Relaxed structures from a DFT study of Ta on W's site beside an adatom of H in free-standing monolayer 2H-WSe2

They can include metastable forms and reference structures, such as a clean host or a free molecule. Learned potentials proposed many of the starting structures, and made any amorphous part.

A slab (HSe72TaW35, charge +2), relaxed in r2SCAN+rVV10:
109
Lattice="19.7951 0 0 -9.8975 17.143 0 0 0 19" pbc="T T F"
Se 3.309 1.91 7.174
Se 6.603 1.902 7.168
Se 9.893 1.907 7.169
Se 13.195 1.908 7.18
Se 16.486 1.912 7.177
Se -0.003 1.953 7.152
Se -1.653 4.776 7.174
Se 1.656 4.768 7.176
Se 4.948 4.766 7.169
Se 8.252 4.764 7.166
Se 11.545 4.759 7.17
Se 14.836 4.767 7.174
Se -3.3 7.619 7.169
Se -0.003 7.625 7.167
Se 3.302 7.626 7.164
Se 6.599 7.613 7.169
Se 9.893 7.618 7.17
Se 13.199 7.621 7.168
Se -4.949 10.475 7.169
Se -1.645 10.479 7.165
Se 1.65 10.473 7.168
Se 4.944 10.472 7.172
Se 8.25 10.473 7.18
Se 11.547 10.465 7.174
Se -6.589 13.324 7.176
Se -3.294 13.327 7.167
Se -0.003 13.334 7.168
Se 3.302 13.335 7.179
Se 6.586 13.311 7.169
Se 9.899 13.319 7.177
Se -8.207 16.163 7.151
Se -4.94 16.193 7.176
Se -1.642 16.19 7.164
Se 1.644 16.188 7.171
Se 4.923 16.189 7.168
Se 8.227 16.179 7.251
W 3.309 0.007 8.843
W 9.897 0.001 8.838
Ta 0.099 0.056 8.849
W -1.664 2.879 8.849
W 1.66 2.862 8.843
W 4.96 2.862 8.838
W 8.244 2.864 8.836
W 11.539 2.855 8.84
W 14.849 2.867 8.847
W 0.003 5.727 8.839
W 3.303 5.732 8.837
W 6.601 5.708 8.836
W 9.899 5.714 8.837
W 13.187 5.722 8.839
W 16.488 5.718 8.84
W -4.945 8.573 8.837
W -1.653 8.579 8.836
W 1.651 8.567 8.836
W 4.95 8.569 8.838
W 8.243 8.566 8.84
W 11.548 8.559 8.839
W -3.295 11.422 8.836
W 0.003 11.43 8.836
W 3.294 11.424 8.84
W 6.587 11.415 8.847
W 9.908 11.424 8.847
W 13.197 11.42 8.84
W -4.934 14.281 8.839
W -1.652 14.289 8.836
W 1.643 14.283 8.839
W 4.955 14.289 8.848
W 11.556 14.263 8.849
W -3.283 17.138 8.837
W 3.283 17.14 8.847
W 16.397 0.031 8.858
W 8.229 14.185 8.858
Se 8.226 16.178 10.38
Se 3.315 1.914 10.509
Se 6.605 1.902 10.505
Se 9.889 1.907 10.506
Se 13.187 1.912 10.509
Se 16.483 1.932 10.526
Se 0.003 1.969 10.542
Se -1.652 4.786 10.51
Se 1.659 4.775 10.503
Se 4.949 4.768 10.505
Se 8.251 4.764 10.507
Se 11.543 4.761 10.507
Se 14.834 4.776 10.509
Se -3.299 7.623 10.506
Se -0.003 7.628 10.506
Se 3.301 7.626 10.509
Se 6.597 7.61 10.506
Se 9.894 7.615 10.507
Se 13.201 7.621 10.508
Se -4.945 10.474 10.506
Se -1.645 10.479 10.505
Se 1.646 10.471 10.505
Se 4.936 10.464 10.51
Se 8.249 10.464 10.509
Se 11.554 10.458 10.51
Se -6.579 13.32 10.509
Se -3.292 13.326 10.506
Se -0.006 13.332 10.505
Se 3.293 13.33 10.505
Se 6.57 13.296 10.533
Se 9.915 13.306 10.527
Se -8.19 16.16 10.543
Se -4.932 16.192 10.503
Se -1.643 16.189 10.509
Se 1.634 16.185 10.51
Se 4.901 16.183 10.534
H 8.068 16.086 11.849

A slab (HSe72TaW35, charge +2), relaxed in r2SCAN+rVV10:
109
Lattice="19.7951 0 0 -9.8975 17.143 0 0 0 19" pbc="T T F"
Se 9.896 1.906 7.749
Se 8.249 4.769 7.747
Se 6.601 7.617 7.747
Se 9.895 7.617 7.746
Se -4.949 10.472 7.746
Se 1.653 10.472 7.748
Se 4.943 10.471 7.744
Se 8.249 10.479 7.75
Se 11.552 10.471 7.743
Se -6.594 13.332 7.75
Se -3.293 13.33 7.742
Se -0.003 13.33 7.745
Se 3.298 13.335 7.749
Se -1.646 16.194 7.744
Se 1.651 16.189 7.749
Se -0.004 1.939 7.801
Se 3.297 1.918 7.772
Se 6.603 1.906 7.751
Se 13.2 1.911 7.761
Se 16.51 1.905 7.814
Se -1.649 4.769 7.807
Se 1.651 4.763 7.785
Se 4.944 4.765 7.759
Se 11.554 4.762 7.752
Se 14.849 4.758 7.772
Se -3.295 7.617 7.76
Se -0.001 7.616 7.765
Se 3.3 7.622 7.757
Se 13.199 7.62 7.753
Se -1.647 10.477 7.752
Se 6.596 13.324 7.753
Se 9.889 13.332 7.754
Se -8.223 16.18 7.755
Se -4.947 16.193 7.758
Se 4.933 16.187 7.757
Se 8.215 16.183 7.758
W 3.316 0.013 9.433
W 13.187 0.002 9.426
W 4.964 2.86 9.428
W 8.25 2.867 9.415
W 11.54 2.858 9.421
W 14.834 2.859 9.446
W 3.306 5.729 9.437
W 6.599 5.715 9.419
W 9.903 5.713 9.416
W 13.194 5.721 9.427
W 16.48 5.731 9.447
W -4.944 8.574 9.42
W -1.65 8.581 9.427
W 1.649 8.576 9.425
W 4.957 8.572 9.418
W 8.247 8.574 9.414
W 11.542 8.57 9.415
W -6.597 11.426 9.414
W -3.302 11.429 9.415
W 0.008 11.428 9.416
W 3.298 11.43 9.416
W 6.586 11.417 9.416
W 9.909 11.423 9.416
W -4.933 14.276 9.416
W -1.65 14.29 9.413
W 1.641 14.28 9.415
W 4.946 14.28 9.422
W 8.24 14.269 9.43
W 11.549 14.265 9.424
W -3.291 17.141 9.417
W 0.004 17.14 9.415
W 6.565 17.114 9.446
W -1.644 2.883 9.499
W 1.676 2.871 9.465
W 0.013 5.732 9.454
Ta 9.894 17.123 9.453
Se 3.343 1.909 11.113
Se 6.616 1.902 11.088
Se 9.891 1.903 11.083
Se 13.172 1.904 11.099
Se 16.431 1.862 11.116
Se 1.673 4.786 11.123
Se 4.961 4.767 11.095
Se 8.253 4.768 11.085
Se 11.543 4.763 11.089
Se 14.827 4.77 11.11
Se -1.659 4.877 11.135
Se -3.306 7.648 11.102
Se 3.308 7.637 11.095
Se 6.606 7.62 11.086
Se 9.894 7.619 11.082
Se 13.192 7.629 11.087
Se 0.006 7.65 11.106
Se -4.951 10.479 11.084
Se -1.648 10.491 11.086
Se 1.654 10.482 11.088
Se 4.943 10.473 11.088
Se 8.25 10.476 11.08
Se 11.553 10.471 11.085
Se -6.586 13.323 11.084
Se -3.29 13.33 11.086
Se -0.005 13.332 11.083
Se 3.292 13.331 11.084
Se 6.589 13.313 11.09
Se 9.894 13.319 11.091
Se -8.198 16.149 11.117
Se -4.932 16.183 11.087
Se -1.644 16.191 11.084
Se 1.642 16.183 11.086
Se 4.913 16.168 11.104
Se 8.207 16.155 11.131
Se 0.136 1.846 11.204
H -1.306 2.811 11.258

A slab (HSe72TaW35, charge +2, net moment 2 μB), relaxed in r2SCAN+rVV10:
109
Lattice="19.7951 0 0 -9.8975 17.143 0 0 0 19" pbc="T T F"
Se 3.304 1.906 7.172
Se 6.603 1.905 7.165
Se 9.898 1.904 7.165
Se 13.193 1.905 7.177
Se 16.489 1.917 7.175
Se 0.004 1.951 7.151
Se -1.654 4.773 7.171
Se 1.657 4.773 7.168
Se 4.953 4.764 7.165
Se 8.249 4.761 7.163
Se 11.546 4.762 7.167
Se 14.842 4.764 7.171
Se -3.299 7.622 7.166
Se 0.002 7.622 7.165
Se 3.3 7.623 7.161
Se 6.599 7.617 7.165
Se 9.898 7.616 7.167
Se 13.197 7.617 7.163
Se -4.945 10.472 7.165
Se -1.647 10.476 7.161
Se 1.65 10.477 7.164
Se 4.949 10.47 7.168
Se 8.248 10.471 7.177
Se 11.548 10.468 7.171
Se -6.59 13.322 7.172
Se -3.294 13.331 7.165
Se 0.002 13.332 7.164
Se 3.3 13.332 7.176
Se 6.588 13.315 7.166
Se 9.906 13.319 7.174
Se -8.204 16.168 7.151
Se -4.934 16.189 7.169
Se -1.644 16.187 7.161
Se 1.646 16.191 7.169
Se 4.929 16.188 7.165
Se 8.226 16.177 7.247
W 3.322 -0.002 8.841
W 6.614 -0.002 8.833
W 9.893 -0.001 8.834
Ta 0.093 0.052 8.848
W -1.659 2.876 8.846
W 1.662 2.875 8.84
W 4.955 2.859 8.834
W 8.251 2.859 8.833
W 11.541 2.858 8.837
W 14.844 2.864 8.844
W -3.304 5.722 8.837
W 0.002 5.721 8.836
W 3.307 5.726 8.833
W 6.603 5.714 8.833
W 9.895 5.711 8.834
W 13.194 5.719 8.835
W -1.648 8.576 8.832
W 1.653 8.574 8.832
W 4.947 8.566 8.834
W 8.248 8.563 8.837
W 11.551 8.564 8.835
W 14.845 8.569 8.833
W -6.592 11.418 8.837
W -3.293 11.426 8.832
W 0 11.427 8.832
W 3.298 11.42 8.836
W 6.589 11.421 8.843
W 9.904 11.42 8.844
W -8.236 14.266 8.846
W -4.94 14.281 8.835
W -1.645 14.285 8.832
W 1.644 14.286 8.836
W 4.952 14.286 8.845
W 3.29 17.136 8.844
W 16.403 0.036 8.855
W 8.235 14.185 8.855
Se 8.225 16.175 10.38
Se 3.311 1.91 10.504
Se 6.605 1.905 10.501
Se 9.894 1.904 10.504
Se 13.185 1.909 10.507
Se 16.485 1.936 10.523
Se 0.01 1.969 10.539
Se -1.653 4.784 10.507
Se 1.661 4.781 10.503
Se 4.954 4.765 10.501
Se 8.248 4.76 10.503
Se 11.544 4.764 10.503
Se 14.839 4.773 10.506
Se -3.298 7.626 10.502
Se 0.002 7.625 10.501
Se 3.299 7.622 10.505
Se 6.597 7.614 10.503
Se 9.899 7.613 10.503
Se 13.198 7.618 10.506
Se -4.941 10.471 10.502
Se -1.647 10.476 10.502
Se 1.647 10.475 10.502
Se 4.941 10.462 10.506
Se 8.247 10.461 10.506
Se 11.555 10.462 10.506
Se -6.58 13.317 10.507
Se -3.291 13.329 10.501
Se -0.001 13.329 10.502
Se 3.291 13.327 10.501
Se 6.572 13.3 10.529
Se 9.921 13.305 10.523
Se -8.186 16.165 10.539
Se -4.926 16.188 10.503
Se -1.645 16.186 10.504
Se 1.635 16.188 10.506
Se 4.908 16.181 10.53
H 8.066 16.085 11.849

A slab (HSe72TaW35, charge +2), relaxed in r2SCAN+rVV10:
109
Lattice="19.7951 0 0 -9.8975 17.143 0 0 0 19" pbc="T T F"
Se 6.602 1.909 7.735
Se 9.897 1.903 7.727
Se 13.195 1.911 7.735
Se -1.656 4.768 7.746
Se 1.658 4.766 7.748
Se 4.95 4.757 7.737
Se 8.246 4.766 7.728
Se 11.551 4.765 7.728
Se 14.845 4.757 7.737
Se -3.295 7.621 7.729
Se 0 7.61 7.736
Se 3.298 7.622 7.729
Se 6.603 7.621 7.727
Se 9.897 7.616 7.725
Se 13.194 7.622 7.727
Se -4.946 10.471 7.725
Se -1.651 10.477 7.726
Se 1.653 10.476 7.726
Se 4.946 10.47 7.724
Se 8.247 10.479 7.73
Se 11.551 10.478 7.729
Se -6.598 13.332 7.74
Se -3.293 13.334 7.728
Se 0 13.328 7.724
Se 3.295 13.336 7.728
Se 6.6 13.33 7.74
Se 9.897 13.332 7.744
Se -4.94 16.189 7.74
Se -1.649 16.194 7.728
Se 1.651 16.192 7.728
Se 4.939 16.189 7.738
Se 0 1.941 7.769
Se 3.294 1.908 7.758
Se 16.504 1.906 7.758
Se -8.217 16.183 7.752
Se 8.219 16.184 7.752
W 3.332 0.006 9.423
W 6.605 0.003 9.402
W 13.19 0.005 9.402
W 16.461 0.002 9.423
W -1.669 2.888 9.435
W 1.67 2.883 9.436
W 4.956 2.854 9.412
W 8.256 2.864 9.397
W 11.539 2.861 9.397
W 14.843 2.854 9.412
W 0.001 5.713 9.413
W 3.311 5.728 9.406
W 6.597 5.72 9.398
W 9.899 5.711 9.394
W 13.197 5.722 9.398
W 16.484 5.726 9.406
W -4.947 8.568 9.395
W -1.647 8.577 9.398
W 1.647 8.576 9.398
W 4.951 8.568 9.395
W 8.253 8.574 9.394
W 11.541 8.572 9.394
W -6.588 11.421 9.398
W -3.302 11.429 9.395
W 0.002 11.423 9.393
W 3.302 11.43 9.394
W 6.587 11.419 9.398
W 9.9 11.42 9.403
W -4.936 14.278 9.403
W -1.642 14.288 9.395
W 1.641 14.286 9.395
W 4.94 14.279 9.403
W 8.248 14.271 9.417
W 11.547 14.27 9.417
Ta -9.896 17.14 9.443
W 0.002 17.139 9.395
Se 3.322 1.913 11.095
Se 6.616 1.908 11.071
Se 9.897 1.902 11.065
Se 13.181 1.91 11.07
Se 16.476 1.91 11.094
Se -1.67 4.804 11.09
Se 1.672 4.803 11.089
Se 4.96 4.767 11.072
Se 8.249 4.768 11.064
Se 11.548 4.766 11.064
Se 14.835 4.767 11.072
Se -3.3 7.632 11.068
Se 0 7.628 11.07
Se 3.302 7.634 11.068
Se 6.605 7.623 11.064
Se 9.897 7.615 11.063
Se 13.192 7.625 11.063
Se -4.944 10.469 11.066
Se -1.65 10.481 11.063
Se 1.653 10.48 11.063
Se 4.943 10.469 11.066
Se 8.243 10.472 11.065
Se 11.554 10.47 11.066
Se -6.584 13.315 11.071
Se -3.285 13.329 11.066
Se 0 13.327 11.063
Se 3.288 13.331 11.066
Se 6.586 13.313 11.071
Se 9.897 13.312 11.083
Se -8.157 16.142 11.109
Se 8.158 16.143 11.109
Se -4.917 16.18 11.078
Se -1.643 16.19 11.066
Se 1.645 16.189 11.065
Se 4.916 16.18 11.079
Se 0 2.079 11.166
H -0.005 0.361 11.276

A slab (HSe72TaW35, charge +1, net moment 1 μB), relaxed in r2SCAN+rVV10:
109
Lattice="19.7951 0 0 -9.8975 17.143 0 0 0 19" pbc="T T F"
Se 3.306 1.908 7.179
Se 6.603 1.904 7.172
Se 9.895 1.906 7.173
Se 13.194 1.906 7.184
Se 16.487 1.916 7.18
Se 0.002 1.952 7.155
Se -1.653 4.773 7.179
Se 1.657 4.771 7.177
Se 4.95 4.765 7.172
Se 8.25 4.763 7.171
Se 11.546 4.76 7.174
Se 14.839 4.766 7.177
Se -3.299 7.62 7.172
Se -0.001 7.623 7.171
Se 3.301 7.624 7.169
Se 6.599 7.615 7.173
Se 9.896 7.617 7.173
Se 13.198 7.619 7.173
Se -4.947 10.474 7.172
Se -1.646 10.478 7.17
Se 1.65 10.475 7.171
Se 4.945 10.471 7.174
Se 8.249 10.472 7.184
Se 11.549 10.467 7.177
Se -6.59 13.325 7.18
Se -3.295 13.329 7.171
Se -0.001 13.333 7.171
Se 3.3 13.333 7.181
Se 6.587 13.312 7.172
Se 9.904 13.318 7.18
Se -8.206 16.168 7.155
Se -4.937 16.191 7.177
Se -1.644 16.189 7.169
Se 1.644 16.189 7.174
Se 4.925 16.189 7.171
Se 8.228 16.179 7.247
W 3.316 0.002 8.845
W 9.896 0 8.84
W 1.66 2.87 8.845
W 4.958 2.861 8.84
W 8.247 2.86 8.839
W 11.541 2.857 8.843
W 14.846 2.867 8.849
W 0.003 5.725 8.841
W 3.305 5.728 8.839
W 6.601 5.711 8.839
W 9.898 5.714 8.84
W 13.191 5.718 8.841
W 16.489 5.721 8.843
W -4.946 8.572 8.84
W -1.65 8.576 8.838
W 1.651 8.571 8.838
W 4.949 8.569 8.84
W 8.246 8.565 8.842
W 11.547 8.563 8.841
W -3.295 11.425 8.838
W 0.002 11.429 8.838
W 3.296 11.423 8.841
W 6.586 11.417 8.848
W 9.907 11.421 8.849
W 13.2 11.419 8.842
W -4.936 14.282 8.841
W -1.649 14.286 8.838
W 1.644 14.285 8.841
W 4.952 14.287 8.848
W -3.285 17.14 8.839
W 3.284 17.137 8.848
W 16.406 0.033 8.856
Ta 0.092 0.052 8.851
W -1.661 2.874 8.851
W 8.233 14.19 8.856
W 11.555 14.267 8.851
Se 8.224 16.176 10.38
Se 3.313 1.912 10.508
Se 6.604 1.904 10.506
Se 9.892 1.906 10.507
Se 13.187 1.91 10.51
Se 16.484 1.932 10.525
Se 0.007 1.968 10.543
Se -1.652 4.783 10.51
Se 1.66 4.778 10.506
Se 4.951 4.766 10.505
Se 8.25 4.762 10.507
Se 11.544 4.762 10.508
Se 14.837 4.775 10.511
Se -3.298 7.624 10.507
Se -0.001 7.627 10.507
Se 3.3 7.624 10.508
Se 6.597 7.612 10.507
Se 9.896 7.614 10.508
Se 13.199 7.62 10.508
Se -4.943 10.473 10.507
Se -1.646 10.478 10.506
Se 1.647 10.473 10.506
Se 4.938 10.464 10.511
Se 8.248 10.464 10.51
Se 11.555 10.461 10.511
Se -6.581 13.32 10.509
Se -3.292 13.328 10.507
Se -0.003 13.331 10.506
Se 3.292 13.329 10.505
Se 6.573 13.3 10.529
Se 9.916 13.307 10.525
Se -8.188 16.164 10.543
Se -4.929 16.19 10.506
Se -1.644 16.188 10.508
Se 1.635 16.186 10.511
Se 4.907 16.183 10.53
H 8.041 16.072 11.845

A slab (HSe72TaW35, charge +1, net moment 1 μB), relaxed in r2SCAN+rVV10:
109
Lattice="19.7951 0 0 -9.8975 17.143 0 0 0 19" pbc="T T F"
Se 9.899 1.908 7.748
Se 8.25 4.763 7.748
Se 6.597 7.617 7.747
Se 9.898 7.62 7.748
Se 13.2 7.615 7.75
Se -4.947 10.475 7.748
Se -1.645 10.474 7.749
Se 1.649 10.474 7.747
Se 4.947 10.474 7.749
Se 8.25 10.474 7.748
Se 11.546 10.473 7.746
Se -6.588 13.325 7.742
Se -3.298 13.332 7.747
Se 0.001 13.333 7.746
Se 6.589 13.323 7.748
Se -1.644 16.19 7.744
Se 1.647 16.189 7.749
Se 0 1.941 7.794
Se 3.298 1.912 7.776
Se 6.598 1.906 7.753
Se 13.202 1.906 7.764
Se 16.505 1.907 7.812
Se -1.648 4.762 7.809
Se 1.65 4.763 7.783
Se 4.948 4.768 7.758
Se 11.55 4.762 7.753
Se 14.852 4.762 7.769
Se -3.299 7.619 7.76
Se 0.003 7.62 7.765
Se 3.302 7.617 7.757
Se 3.3 13.331 7.75
Se 9.895 13.339 7.761
Se -8.226 16.177 7.757
Se -4.943 16.196 7.756
Se 4.94 16.19 7.761
Se 8.22 16.177 7.766
W 3.318 0.001 9.432
W 9.897 0.002 9.414
W 4.961 2.868 9.426
W 8.25 2.859 9.415
W 11.544 2.858 9.419
W 14.832 2.867 9.445
W 3.305 5.722 9.435
W 6.604 5.716 9.418
W 9.898 5.717 9.414
W 13.194 5.717 9.425
W 16.483 5.733 9.444
W -4.952 8.576 9.418
W -1.65 8.579 9.425
W 1.656 8.578 9.423
W 4.953 8.573 9.417
W 8.244 8.569 9.413
W 11.552 8.569 9.413
W -3.293 11.427 9.413
W 0.002 11.431 9.414
W 3.295 11.424 9.415
W 6.598 11.423 9.416
W 9.899 11.427 9.415
W 13.196 11.426 9.413
W -8.221 14.257 9.423
W -4.946 14.283 9.416
W -1.649 14.286 9.412
W 1.648 14.283 9.414
W 4.947 14.28 9.422
W 8.222 14.257 9.43
W -3.285 17.139 9.416
W 3.287 17.136 9.425
W 6.574 17.124 9.447
W -1.643 2.867 9.496
W 1.672 2.873 9.462
W 0.013 5.735 9.45
Ta -9.896 17.138 9.454
Se 3.343 1.903 11.105
Se 6.611 1.903 11.084
Se 9.894 1.906 11.082
Se 13.174 1.9 11.095
Se 16.425 1.867 11.117
Se 1.67 4.786 11.119
Se 4.964 4.771 11.094
Se 8.254 4.763 11.082
Se 11.539 4.764 11.085
Se 14.83 4.775 11.108
Se -1.658 4.866 11.125
Se -3.309 7.648 11.097
Se 3.309 7.632 11.092
Se 6.602 7.62 11.084
Se 9.897 7.622 11.079
Se 13.194 7.624 11.086
Se 0.008 7.651 11.1
Se -4.948 10.482 11.079
Se -1.646 10.486 11.085
Se 1.649 10.483 11.086
Se 4.947 10.476 11.082
Se 8.251 10.471 11.08
Se 11.547 10.472 11.08
Se -6.58 13.316 11.09
Se -3.295 13.331 11.079
Se -0.001 13.335 11.08
Se 3.294 13.327 11.082
Se 6.582 13.311 11.096
Se 9.9 13.325 11.083
Se -8.201 16.145 11.116
Se 8.213 16.149 11.125
Se -4.928 16.185 11.087
Se -1.642 16.187 11.083
Se 1.637 16.184 11.085
Se 4.919 16.171 11.101
Se 0.143 1.849 11.209
H -1.307 2.778 11.258

A slab (HSe72TaW35, charge +1, net moment 1 μB), relaxed in r2SCAN+rVV10:
109
Lattice="19.7951 0 0 -9.8975 17.143 0 0 0 19" pbc="T T F"
Se 6.6 1.908 7.737
Se 9.897 1.904 7.729
Se 13.196 1.909 7.736
Se -1.655 4.765 7.748
Se 1.656 4.764 7.749
Se 4.95 4.759 7.738
Se 8.247 4.764 7.729
Se 11.549 4.763 7.729
Se 14.845 4.759 7.738
Se -3.298 7.62 7.731
Se 0 7.612 7.737
Se 3.299 7.621 7.731
Se 6.601 7.619 7.729
Se 9.897 7.617 7.727
Se 13.195 7.62 7.729
Se -4.947 10.472 7.727
Se -1.65 10.476 7.728
Se 1.651 10.475 7.728
Se 4.946 10.472 7.727
Se 8.248 10.478 7.732
Se 11.549 10.477 7.731
Se -6.597 13.33 7.741
Se -3.296 13.333 7.73
Se 0 13.33 7.727
Se 3.297 13.334 7.73
Se 6.597 13.329 7.74
Se 9.897 13.334 7.746
Se -4.941 16.191 7.742
Se -1.648 16.192 7.73
Se 1.649 16.191 7.73
Se 4.939 16.19 7.74
Se 0 1.941 7.765
Se 3.296 1.906 7.759
Se 16.5 1.905 7.759
Se -8.219 16.181 7.752
Se 8.221 16.182 7.752
Ta 0.001 0.001 9.44
W 3.328 0.003 9.423
W 6.608 0.001 9.402
W 13.188 0.002 9.402
W 16.466 0.001 9.422
W 1.669 2.879 9.434
W 4.956 2.857 9.412
W 8.253 2.861 9.398
W 11.542 2.86 9.397
W 14.842 2.857 9.411
W 18.127 2.881 9.433
W 0.001 5.716 9.412
W 3.309 5.727 9.405
W 6.6 5.718 9.398
W 9.899 5.713 9.395
W 13.195 5.719 9.398
W 16.486 5.725 9.405
W -4.948 8.57 9.395
W -1.649 8.575 9.398
W 1.649 8.574 9.398
W 4.95 8.57 9.395
W 8.251 8.572 9.395
W 11.544 8.571 9.395
W -6.59 11.42 9.398
W -3.3 11.427 9.395
W 0.001 11.426 9.394
W 3.3 11.428 9.395
W 6.589 11.419 9.398
W 9.899 11.423 9.403
W -4.938 14.28 9.403
W -1.644 14.286 9.395
W 1.644 14.284 9.395
W 4.94 14.28 9.403
W 8.243 14.268 9.416
W 11.551 14.267 9.416
W 0.001 17.141 9.396
Se 3.323 1.911 11.092
Se 6.613 1.907 11.07
Se 9.897 1.903 11.064
Se 13.183 1.908 11.069
Se 16.474 1.909 11.091
Se -1.668 4.8 11.086
Se 1.67 4.799 11.086
Se 4.959 4.769 11.071
Se 8.251 4.766 11.063
Se 11.546 4.765 11.063
Se 14.836 4.769 11.07
Se -3.301 7.631 11.067
Se 0 7.628 11.068
Se 3.302 7.632 11.067
Se 6.603 7.622 11.062
Se 9.897 7.617 11.062
Se 13.194 7.623 11.062
Se -4.944 10.47 11.064
Se -1.649 10.479 11.062
Se 1.65 10.478 11.062
Se 4.943 10.47 11.064
Se 8.245 10.471 11.064
Se 11.552 10.47 11.065
Se -6.583 13.313 11.07
Se -3.288 13.328 11.065
Se 0 13.329 11.062
Se 3.289 13.329 11.064
Se 6.584 13.312 11.07
Se 9.897 13.315 11.08
Se -8.161 16.14 11.107
Se 8.162 16.141 11.106
Se -4.918 16.182 11.077
Se -1.642 16.188 11.065
Se 1.643 16.187 11.065
Se 4.918 16.182 11.077
Se 0 2.077 11.162
H 0.005 0.357 11.273

A slab (HSe72TaW35), relaxed in r2SCAN+rVV10:
109
Lattice="19.7951 0 0 -9.8975 17.143 0 0 0 19" pbc="T T F"
Se 6.599 1.906 7.738
Se 9.899 1.905 7.732
Se 13.198 1.906 7.74
Se 1.655 4.762 7.75
Se 4.951 4.761 7.737
Se 8.249 4.762 7.73
Se 11.548 4.762 7.731
Se 14.846 4.76 7.739
Se -3.299 7.619 7.732
Se 0 7.614 7.737
Se 3.3 7.62 7.731
Se 6.599 7.619 7.73
Se 9.898 7.619 7.728
Se 13.197 7.619 7.73
Se -4.946 10.474 7.729
Se -1.648 10.475 7.729
Se 1.649 10.475 7.73
Se 4.947 10.475 7.73
Se 8.249 10.477 7.734
Se 11.547 10.477 7.734
Se -6.595 13.328 7.741
Se -3.298 13.333 7.733
Se 0 13.332 7.73
Se 3.298 13.333 7.735
Se 6.595 13.329 7.743
Se 9.897 13.337 7.749
Se -4.941 16.192 7.743
Se -1.646 16.19 7.731
Se 1.648 16.19 7.733
Se 4.941 16.192 7.747
Se -0.001 1.941 7.761
Se 3.298 1.904 7.758
Se 16.497 1.903 7.762
Se -1.654 4.761 7.75
Se -8.222 16.179 7.753
Se 8.221 16.179 7.754
Ta -0.001 0.006 9.439
W 3.325 0.002 9.421
W 6.61 -0.001 9.402
W 9.898 -0.001 9.398
W 13.185 -0.001 9.405
W 16.47 0.001 9.425
W 1.668 2.873 9.431
W 4.955 2.861 9.41
W 8.252 2.86 9.397
W 11.545 2.859 9.399
W 14.841 2.861 9.413
W 18.128 2.874 9.432
W -3.307 5.724 9.405
W 0 5.719 9.41
W 3.308 5.725 9.404
W 6.602 5.716 9.397
W 9.898 5.716 9.394
W 13.194 5.716 9.398
W -4.948 8.572 9.395
W -1.65 8.573 9.398
W 1.651 8.573 9.398
W 4.949 8.572 9.395
W 8.249 8.57 9.395
W 11.547 8.57 9.395
W -6.592 11.42 9.399
W -3.297 11.426 9.395
W 0 11.428 9.395
W 3.297 11.426 9.397
W 6.592 11.419 9.4
W 9.898 11.425 9.404
W -4.941 14.282 9.404
W -1.647 14.284 9.397
W 1.646 14.284 9.398
W 4.941 14.282 9.406
W 8.239 14.266 9.418
W 11.557 14.266 9.417
Se 3.324 1.909 11.088
Se 6.611 1.906 11.067
Se 9.897 1.905 11.063
Se 13.185 1.906 11.07
Se 16.473 1.909 11.091
Se -1.666 4.796 11.082
Se 1.668 4.795 11.081
Se 4.959 4.771 11.069
Se 8.252 4.765 11.061
Se 11.544 4.765 11.062
Se 14.837 4.771 11.071
Se -3.302 7.63 11.065
Se 0.001 7.629 11.067
Se 3.303 7.629 11.065
Se 6.601 7.621 11.06
Se 9.898 7.618 11.06
Se 13.195 7.621 11.061
Se -4.943 10.472 11.063
Se -1.648 10.477 11.061
Se 1.648 10.477 11.062
Se 4.944 10.471 11.064
Se 8.246 10.469 11.064
Se 11.55 10.469 11.064
Se -6.582 13.312 11.071
Se -3.292 13.328 11.064
Se -0.001 13.33 11.062
Se 3.291 13.327 11.066
Se 6.582 13.312 11.073
Se 9.898 13.318 11.08
Se -8.164 16.141 11.105
Se 8.165 16.14 11.107
Se -4.92 16.185 11.075
Se -1.642 16.187 11.065
Se 1.641 16.186 11.066
Se 4.919 16.184 11.078
Se 0.001 2.074 11.159
H -0.008 0.348 11.272
